Relaxed point defects in Sc2ZrGa (P-3m1)

Each is one defect in a periodic cell, named by the atoms that it adds and removes. Nearby atoms may have rearranged, and its site needn't be the most stable one. Unless it was free, the lattice is the bulk crystal's, which may come from another functional.

One interstitial N atom (Ga18NSc36Zr18, net moment 14.5 μB), relaxed in r2SCAN with the lattice free:
73
Lattice="-7.225 -4.2306 -0.0102 14.45 0 0 14.4501 8.5214 24.9087" pbc="T T T"
Zr -4.787 -2.82 1.523
Zr 4.782 -2.82 1.523
Zr -0.002 -2.703 1.511
Zr 7.223 -1.402 1.767
Zr 2.458 -1.348 1.758
Zr 11.987 -1.348 1.758
Zr -0.002 0.006 3.226
Zr 4.862 0.073 3.218
Zr 9.583 0.073 3.218
Ga 2.406 -1.352 4.82
Ga 12.039 -1.352 4.82
Ga 7.223 -1.35 4.836
Sc 12.034 1.456 4.822
Sc 16.861 1.456 4.822
Sc 7.223 1.463 4.89
Sc 4.809 0.033 6.373
Sc 9.636 0.033 6.373
Sc 14.448 0.05 6.373
Sc 2.405 -1.383 7.871
Sc 7.223 -1.386 7.872
Sc 12.04 -1.383 7.871
Ga 2.407 1.427 7.872
Ga 7.223 1.425 7.891
Ga 12.038 1.427 7.872
Sc 4.815 0.033 9.387
Sc 9.63 0.033 9.387
Sc 14.448 0.029 9.389
Sc 7.223 1.447 10.93
Sc 12.039 1.448 10.927
Sc 16.857 1.448 10.927
Ga 9.631 2.869 10.924
Ga 14.448 2.867 10.925
Ga 19.265 2.869 10.924
Sc 7.223 4.256 12.451
Sc 12.038 4.256 12.451
Sc 16.858 4.256 12.451
Ga 2.406 1.413 13.968
Ga 7.223 1.414 13.967
Ga 12.04 1.413 13.968
Sc 4.814 2.834 13.965
Sc 9.632 2.834 13.965
Sc 14.448 2.834 13.962
Sc 12.04 4.249 15.505
Sc 16.856 4.249 15.505
Sc 7.223 4.253 15.503
Ga 4.813 2.854 17.019
Ga 9.632 2.854 17.019
Ga 14.448 2.856 17.001
Sc 9.63 5.665 17.021
Sc 14.448 5.668 17.02
Sc 19.265 5.665 17.021
Sc 7.223 4.232 18.518
Sc 12.034 4.248 18.519
Sc 16.862 4.248 18.519
Sc 14.448 2.818 20.002
Sc 4.809 2.826 20.069
Sc 9.636 2.826 20.069
Ga 9.631 5.633 20.072
Ga 14.448 5.631 20.056
Ga 19.264 5.633 20.072
Zr 12.087 4.208 21.674
Zr 16.808 4.208 21.674
Zr 7.223 4.275 21.666
Zr 9.683 5.63 23.134
Zr 19.212 5.63 23.134
Zr 14.448 5.683 23.125
Zr 21.673 6.984 23.381
Zr 16.888 7.102 23.369
Zr 26.457 7.102 23.369
Sc 14.448 8.517 24.905
Sc 19.436 8.517 24.905
N 21.673 8.517 24.905
Sc 23.909 8.517 24.905
